Relaxed surfaces of Rb2MgMoP2O10 (P1)

Miller indices refer to the conventional cell with roughly a = 9.3 Å, b = 9.3 Å, c = 10.9 Å, alpha = 90.3°, beta = 90.5°, gamma = 90.2°. A slab's termination, or an adsorbate's site, needn't be the most stable one. Unless it was free, the lattice is the bulk crystal's, which may come from another functional.

A (010) slab (4 Mg, 4 Mo, 40 O, 8 P and 8 Rb atoms), relaxed in r2SCAN with the first 21 atoms held:
64
Lattice="9.3023 0 0 0.1355 10.7162 0 0 0 25.226" pbc="T T F"
O 4.751 0.57 9.516
P 6.45 8.406 9.539
P 3.256 0.471 9.687
Mg 1.563 3.246 9.836
Mo 8.448 5.825 10.305
O 0.339 4.672 10.831
O 6.682 8.812 10.97
O 0.651 1.874 11.126
O 2.857 0.297 11.21
O 8.995 7.21 11.191
Rb 6.335 2.091 11.273
O 3.252 3.526 11.269
Rb 2.612 6.608 11.314
O 6.942 5.499 11.543
O 0.375 10.05 11.673
Mo 1.192 0.662 12.252
Mg 8.217 8.734 12.456
P 3.199 3.377 12.774
P 6.42 5.999 12.966
O 4.925 6.224 12.962
Rb 4.868 9.3 12.992
Rb 7.821 6.408 6.329
O 1.337 5.803 6.499
O 7.536 3.822 6.856
O 4.577 7.126 7.009
O 4.485 9.808 6.978
P 1.521 6.036 7.945
Mo 3.857 8.431 7.856
Mg 5.909 0.358 8.047
Rb 4.823 4.26 8.051
O 2.174 7.523 8.144
P 7.907 3.214 8.182
O 7.054 1.887 8.364
O 0.069 2.896 8.447
O 6.923 9.406 8.482
Rb 0.069 0.073 8.737
O 0.127 6.242 8.663
O 2.307 5.053 8.803
O 2.835 9.895 9.023
O 2.576 1.691 9.098
O 7.003 7.013 9.208
O 7.435 4.229 9.32
O 4.857 8.251 9.429
O 2.319 2.205 13.236
O 7.348 10.503 13.269
O 4.624 2.977 13.352
O 7.154 7.246 13.352
O 2.69 4.64 13.466
O 2.174 10.131 13.641
O 9.249 1.189 13.672
Rb 0.068 4.035 13.668
O 0.4 8.325 13.719
O 7.051 2.211 13.969
O 6.832 4.852 13.984
O 2.806 7.731 14.027
P 7.799 0.819 14.223
Mg 3.605 6.075 14.372
P 1.689 8.773 14.373
Mo 5.71 3.488 14.841
O 4.607 4.736 15.423
O 7.884 0.522 15.67
O 1.655 9.014 15.849
O 5.89 2.64 16.274
Rb 1.201 0.781 16.402
